Relaxed structures from a DFT study of CH2CNH adsorbed on Si-terminated TaSi2(10-12)

They can include metastable forms and reference structures, such as a clean host or a free molecule. Learned potentials proposed many of the starting structures, and made any amorphous part.

A slab (C2H3NSi60Ta27), relaxed in rev-vdW-DF2 with the first 45 atoms held:
93
Lattice="14.3049 0 0 -4.6427 10.6756 0 0 0 25" pbc="T T F"
Si 10.787 1.638 6
Si 6.519 2.264 6.038
Si -0.298 5.197 6
Si 9.74 5.822 6.038
Si 2.923 8.755 6
Si -1.344 9.381 6.038
Si 13.721 0.529 6.488
Si 2.636 4.087 6.488
Si 5.857 7.646 6.488
Ta 8.317 0.564 6.88
Si 4.068 1.101 6.86
Ta 11.538 4.123 6.88
Si 7.289 4.66 6.86
Ta 0.454 7.681 6.88
Si 10.509 8.218 6.86
Ta 0.257 3.004 7.31
Ta 3.478 6.563 7.31
Ta 6.698 10.121 7.31
Ta 1.67 0.107 7.74
Ta 4.891 3.665 7.74
Ta 8.112 7.224 7.74
Si 9.069 3.049 7.759
Si -2.015 6.607 7.759
Si 1.205 10.166 7.759
Si 12.182 1.921 8.132
Si 1.098 5.48 8.132
Si 4.319 9.038 8.132
Si 6.761 2.045 8.581
Si 2.493 2.671 8.62
Si 9.981 5.604 8.581
Si 5.714 6.229 8.62
Si -1.103 9.162 8.581
Si 8.935 9.788 8.62
Si 9.695 0.936 9.069
Si -1.389 4.494 9.069
Si 1.831 8.053 9.069
Si 0.042 1.508 9.442
Si 3.263 5.067 9.442
Si 6.483 8.625 9.442
Ta 4.291 0.971 9.461
Ta 7.512 4.53 9.461
Ta 10.733 8.088 9.461
Ta 10.536 3.411 9.891
Ta -0.548 6.97 9.891
Ta 2.672 10.528 9.891
Ta 11.944 0.51 10.296
Si 5.052 3.45 10.342
Ta 0.852 4.079 10.29
Si 8.263 6.997 10.318
Ta 4.089 7.62 10.3
Si -2.835 10.551 10.293
Si 8.176 2.33 10.704
Si 11.397 5.887 10.692
Si 0.321 9.428 10.705
Si 2.68 2.466 11.196
Si 12.78 3.074 11.156
Si 1.692 6.622 11.176
Si 4.906 10.18 11.155
Si 5.908 5.985 11.276
Si 9.135 9.567 11.265
Si 5.668 1.341 11.616
Si 8.872 4.891 11.717
Si -2.213 8.468 11.721
Ta 0.292 1.401 12.015
Ta 3.504 4.937 12.037
Ta 6.709 8.525 12.032
Si 10.399 1.91 12.165
Si -0.679 5.481 12.22
Ta 3.28 0.254 12.346
Si 2.51 9.074 12.255
Ta 9.772 7.337 12.39
Ta 6.542 3.769 12.513
Ta 11.147 4.464 12.824
Ta 0.05 8.008 12.845
Si 12.201 0.286 12.934
Ta 7.901 0.949 12.856
Si 1.114 3.806 12.939
Si 4.306 7.377 12.942
Si 7.425 6.268 13.193
Si -3.7 9.78 13.233
Si 4.142 2.626 13.301
Si 12.815 2.671 13.562
Si 8.965 3.306 13.627
Si 1.669 6.177 13.586
Si -2.213 6.871 13.633
Si 4.918 9.808 13.559
Si 0.834 10.453 13.582
C 5.673 2.448 14.427
N 6.311 1.145 14.543
C 6.199 3.576 15.049
H 5.554 4.444 15.186
H 6.646 0.951 15.493
H 7.077 3.524 15.699

A slab (C2H3NSi60Ta27), relaxed in rev-vdW-DF2 with the first 45 atoms held:
93
Lattice="14.3049 0 0 -4.6427 10.6756 0 0 0 25" pbc="T T F"
Si 10.787 1.638 6
Si 6.519 2.264 6.038
Si -0.298 5.197 6
Si 9.74 5.822 6.038
Si 2.923 8.755 6
Si -1.344 9.381 6.038
Si 13.721 0.529 6.488
Si 2.636 4.087 6.488
Si 5.857 7.646 6.488
Ta 8.317 0.564 6.88
Si 4.068 1.101 6.86
Ta 11.538 4.123 6.88
Si 7.289 4.66 6.86
Ta 0.454 7.681 6.88
Si 10.509 8.218 6.86
Ta 0.257 3.004 7.31
Ta 3.478 6.563 7.31
Ta 6.698 10.121 7.31
Ta 1.67 0.107 7.74
Ta 4.891 3.665 7.74
Ta 8.112 7.224 7.74
Si 9.069 3.049 7.759
Si -2.015 6.607 7.759
Si 1.205 10.166 7.759
Si 12.182 1.921 8.132
Si 1.098 5.48 8.132
Si 4.319 9.038 8.132
Si 6.761 2.045 8.581
Si 2.493 2.671 8.62
Si 9.981 5.604 8.581
Si 5.714 6.229 8.62
Si -1.103 9.162 8.581
Si 8.935 9.788 8.62
Si 9.695 0.936 9.069
Si -1.389 4.494 9.069
Si 1.831 8.053 9.069
Si 0.042 1.508 9.442
Si 3.263 5.067 9.442
Si 6.483 8.625 9.442
Ta 4.291 0.971 9.461
Ta 7.512 4.53 9.461
Ta 10.733 8.088 9.461
Ta 10.536 3.411 9.891
Ta -0.548 6.97 9.891
Ta 2.672 10.528 9.891
Ta 11.953 0.506 10.299
Si 5.048 3.446 10.316
Ta 0.868 4.067 10.301
Si 8.275 7.011 10.32
Ta 4.07 7.629 10.278
Si -2.815 10.566 10.308
Si 8.179 2.321 10.692
Si 11.398 5.867 10.7
Si 0.322 9.447 10.682
Si 12.792 3.052 11.158
Si 5.899 6.026 11.239
Si 1.69 6.631 11.166
Si 4.921 10.177 11.159
Si 2.714 2.465 11.27
Si 9.156 9.57 11.253
Si 5.65 1.37 11.722
Si 8.851 4.913 11.662
Si -2.2 8.501 11.699
Ta 0.299 1.405 12.029
Ta 3.509 4.973 12.021
Ta 6.736 8.5 12.04
Si 10.429 1.895 12.198
Si -0.705 5.489 12.228
Si 2.554 9.039 12.205
Ta 3.328 0.231 12.391
Ta 6.546 3.803 12.402
Ta 9.802 7.331 12.411
Ta 7.924 0.893 12.827
Ta 0.089 8.075 12.818
Si 12.248 0.232 12.948
Si 1.112 3.859 12.945
Ta 11.073 4.482 12.856
Si 4.332 7.37 12.915
Si 4.17 2.677 13.256
Si 7.484 6.251 13.333
Si -3.703 9.79 13.255
Si 12.756 2.652 13.566
Si 8.839 3.232 13.553
Si 1.731 6.257 13.576
Si 4.912 9.743 13.563
Si 1.024 10.432 13.616
Si -2.083 6.952 13.715
C 10.286 5.889 14.383
N 9.04 6.502 14.42
H 8.927 7.206 15.162
C 11.33 6.412 15.331
H -2.428 5.635 15.881
H 11.013 7.232 16.001

A slab (C2H3NSi60Ta27), relaxed in rev-vdW-DF2 with the first 45 atoms held:
93
Lattice="14.3049 0 0 -4.6427 10.6756 0 0 0 25" pbc="T T F"
Si 10.787 1.638 6
Si 6.519 2.264 6.038
Si -0.298 5.197 6
Si 9.74 5.822 6.038
Si 2.923 8.755 6
Si -1.344 9.381 6.038
Si 13.721 0.529 6.488
Si 2.636 4.087 6.488
Si 5.857 7.646 6.488
Ta 8.317 0.564 6.88
Si 4.068 1.101 6.86
Ta 11.538 4.123 6.88
Si 7.289 4.66 6.86
Ta 0.454 7.681 6.88
Si 10.509 8.218 6.86
Ta 0.257 3.004 7.31
Ta 3.478 6.563 7.31
Ta 6.698 10.121 7.31
Ta 1.67 0.107 7.74
Ta 4.891 3.665 7.74
Ta 8.112 7.224 7.74
Si 9.069 3.049 7.759
Si -2.015 6.607 7.759
Si 1.205 10.166 7.759
Si 12.182 1.921 8.132
Si 1.098 5.48 8.132
Si 4.319 9.038 8.132
Si 6.761 2.045 8.581
Si 2.493 2.671 8.62
Si 9.981 5.604 8.581
Si 5.714 6.229 8.62
Si -1.103 9.162 8.581
Si 8.935 9.788 8.62
Si 9.695 0.936 9.069
Si -1.389 4.494 9.069
Si 1.831 8.053 9.069
Si 0.042 1.508 9.442
Si 3.263 5.067 9.442
Si 6.483 8.625 9.442
Ta 4.291 0.971 9.461
Ta 7.512 4.53 9.461
Ta 10.733 8.088 9.461
Ta 10.536 3.411 9.891
Ta -0.548 6.97 9.891
Ta 2.672 10.528 9.891
Ta 11.933 0.523 10.29
Si 5.046 3.437 10.311
Ta 0.871 4.062 10.303
Si 8.254 6.996 10.296
Ta 4.082 7.63 10.299
Si -2.813 10.56 10.333
Si 8.173 2.332 10.693
Si 11.408 5.872 10.705
Si 0.321 9.445 10.717
Si 1.691 6.614 11.136
Si 12.779 3.067 11.179
Si 9.12 9.585 11.19
Si 4.913 10.193 11.159
Si 2.704 2.432 11.282
Si 5.919 6.015 11.26
Si -2.184 8.46 11.633
Si 5.64 1.352 11.716
Si 8.868 4.919 11.722
Ta 0.287 1.375 12.039
Ta 3.508 4.946 12.023
Ta 6.732 8.527 12.017
Si 10.401 1.927 12.219
Si 2.537 9.042 12.2
Si -0.715 5.52 12.274
Ta 6.539 3.785 12.386
Ta 9.73 7.38 12.354
Ta 3.319 0.192 12.479
Ta 7.918 0.918 12.825
Ta 11.135 4.462 12.841
Si 12.198 0.252 12.934
Si 1.098 3.809 12.941
Si 4.347 7.404 12.931
Ta 0.095 8.056 12.89
Si 7.378 6.223 13.237
Si 4.161 2.657 13.264
Si -3.719 9.769 13.3
Si 1.775 6.233 13.517
Si 12.742 2.611 13.586
Si 8.865 3.325 13.63
Si -2.406 6.92 13.649
Si 4.942 9.804 13.564
Si 1.065 10.464 13.636
N -2.208 9.667 14.384
C -1.617 8.369 14.604
H -2.172 10.264 15.218
C -0.447 8.254 15.35
H -0.143 7.274 15.717
H -0.04 9.111 15.892

A slab (C2H3NSi60Ta27), relaxed in rev-vdW-DF2 with the first 45 atoms held:
93
Lattice="14.3049 0 0 -4.6427 10.6756 0 0 0 25" pbc="T T F"
Si 10.787 1.638 6
Si 6.519 2.264 6.038
Si -0.298 5.197 6
Si 9.74 5.822 6.038
Si 2.923 8.755 6
Si -1.344 9.381 6.038
Si 13.721 0.529 6.488
Si 2.636 4.087 6.488
Si 5.857 7.646 6.488
Ta 8.317 0.564 6.88
Si 4.068 1.101 6.86
Ta 11.538 4.123 6.88
Si 7.289 4.66 6.86
Ta 0.454 7.681 6.88
Si 10.509 8.218 6.86
Ta 0.257 3.004 7.31
Ta 3.478 6.563 7.31
Ta 6.698 10.121 7.31
Ta 1.67 0.107 7.74
Ta 4.891 3.665 7.74
Ta 8.112 7.224 7.74
Si 9.069 3.049 7.759
Si -2.015 6.607 7.759
Si 1.205 10.166 7.759
Si 12.182 1.921 8.132
Si 1.098 5.48 8.132
Si 4.319 9.038 8.132
Si 6.761 2.045 8.581
Si 2.493 2.671 8.62
Si 9.981 5.604 8.581
Si 5.714 6.229 8.62
Si -1.103 9.162 8.581
Si 8.935 9.788 8.62
Si 9.695 0.936 9.069
Si -1.389 4.494 9.069
Si 1.831 8.053 9.069
Si 0.042 1.508 9.442
Si 3.263 5.067 9.442
Si 6.483 8.625 9.442
Ta 4.291 0.971 9.461
Ta 7.512 4.53 9.461
Ta 10.733 8.088 9.461
Ta 10.536 3.411 9.891
Ta -0.548 6.97 9.891
Ta 2.672 10.528 9.891
Ta 11.943 0.515 10.3
Si 5.062 3.436 10.318
Ta 0.866 4.07 10.297
Si 8.266 7.001 10.313
Ta 4.088 7.628 10.286
Si -2.82 10.553 10.328
Si 8.178 2.316 10.694
Si 11.398 5.885 10.69
Si 0.305 9.439 10.71
Si 2.705 2.446 11.247
Si 12.774 3.088 11.173
Si 1.688 6.631 11.156
Si 9.13 9.561 11.211
Si 4.921 10.203 11.176
Si 5.93 6.016 11.251
Si 8.878 4.927 11.71
Si -2.212 8.477 11.717
Si 5.604 1.313 11.765
Ta 0.276 1.401 12.018
Ta 3.492 4.976 12.01
Ta 6.723 8.519 12.031
Si 10.407 1.912 12.202
Si -0.689 5.456 12.201
Si 2.57 9.01 12.153
Ta 6.577 3.786 12.387
Ta 9.773 7.348 12.391
Ta 3.237 0.223 12.55
Ta 7.899 0.914 12.834
Ta 11.134 4.475 12.835
Ta 0.077 8.015 12.825
Si 12.23 0.246 12.948
Si 1.097 3.831 12.925
Si 4.348 7.384 12.916
Si 4.291 2.872 13.195
Si 7.369 6.218 13.25
Si -3.831 9.774 13.244
Si 12.719 2.612 13.576
Si 8.886 3.296 13.604
Si 1.749 6.245 13.568
Si -2.189 6.83 13.617
Si 4.885 9.77 13.579
Si 1.012 10.389 13.756
N 3.597 1.722 14.388
C 4.102 0.426 14.641
H 2.743 1.976 14.901
C -1.511 10.194 15.084
H -1.235 9.163 15.304
H -2.424 10.562 15.562

A slab (C2H3NSi60Ta27), relaxed in rev-vdW-DF2 with the first 45 atoms held:
93
Lattice="14.3049 0 0 -4.6427 10.6756 0 0 0 25" pbc="T T F"
Si 10.787 1.638 6
Si 6.519 2.264 6.038
Si -0.298 5.197 6
Si 9.74 5.822 6.038
Si 2.923 8.755 6
Si -1.344 9.381 6.038
Si 13.721 0.529 6.488
Si 2.636 4.087 6.488
Si 5.857 7.646 6.488
Ta 8.317 0.564 6.88
Si 4.068 1.101 6.86
Ta 11.538 4.123 6.88
Si 7.289 4.66 6.86
Ta 0.454 7.681 6.88
Si 10.509 8.218 6.86
Ta 0.257 3.004 7.31
Ta 3.478 6.563 7.31
Ta 6.698 10.121 7.31
Ta 1.67 0.107 7.74
Ta 4.891 3.665 7.74
Ta 8.112 7.224 7.74
Si 9.069 3.049 7.759
Si -2.015 6.607 7.759
Si 1.205 10.166 7.759
Si 12.182 1.921 8.132
Si 1.098 5.48 8.132
Si 4.319 9.038 8.132
Si 6.761 2.045 8.581
Si 2.493 2.671 8.62
Si 9.981 5.604 8.581
Si 5.714 6.229 8.62
Si -1.103 9.162 8.581
Si 8.935 9.788 8.62
Si 9.695 0.936 9.069
Si -1.389 4.494 9.069
Si 1.831 8.053 9.069
Si 0.042 1.508 9.442
Si 3.263 5.067 9.442
Si 6.483 8.625 9.442
Ta 4.291 0.971 9.461
Ta 7.512 4.53 9.461
Ta 10.733 8.088 9.461
Ta 10.536 3.411 9.891
Ta -0.548 6.97 9.891
Ta 2.672 10.528 9.891
Ta 11.959 0.51 10.303
Si 5.051 3.444 10.309
Ta 0.863 4.073 10.291
Si 8.262 6.999 10.298
Ta 4.085 7.632 10.303
Si -2.804 10.568 10.31
Si 8.184 2.322 10.692
Si 11.397 5.881 10.689
Si 0.317 9.433 10.696
Si 2.711 2.469 11.245
Si 12.769 3.078 11.156
Si 5.923 6.016 11.245
Si 1.698 6.649 11.182
Si 4.916 10.202 11.175
Si 9.144 9.56 11.326
Si 5.667 1.369 11.705
Si 8.875 4.917 11.7
Si -2.256 8.46 11.777
Ta 0.288 1.446 12.002
Ta 3.515 4.971 12.029
Ta 6.729 8.525 12.027
Si 10.389 1.913 12.21
Si -0.651 5.458 12.161
Si 2.545 9.037 12.212
Ta 3.36 0.241 12.363
Ta 6.562 3.787 12.376
Ta 9.76 7.291 12.424
Ta 7.918 0.924 12.842
Ta 11.151 4.481 12.824
Ta 0.04 8.032 12.85
Si 12.197 0.292 12.94
Si 1.144 3.829 12.924
Si 4.359 7.384 12.948
Si 4.158 2.669 13.237
Si -3.609 9.992 13.239
Si 7.326 6.213 13.251
Si 12.822 2.698 13.571
Si 8.895 3.329 13.628
Si 1.673 6.206 13.586
Si 4.887 9.754 13.582
Si 1.015 10.42 13.607
Si -2.238 6.837 13.73
N 10.511 7.628 14.545
C 10.329 9.017 14.81
H 10.172 7.016 15.298
C 9.847 9.503 15.966
H 9.686 10.574 16.093
H 9.593 8.852 16.808
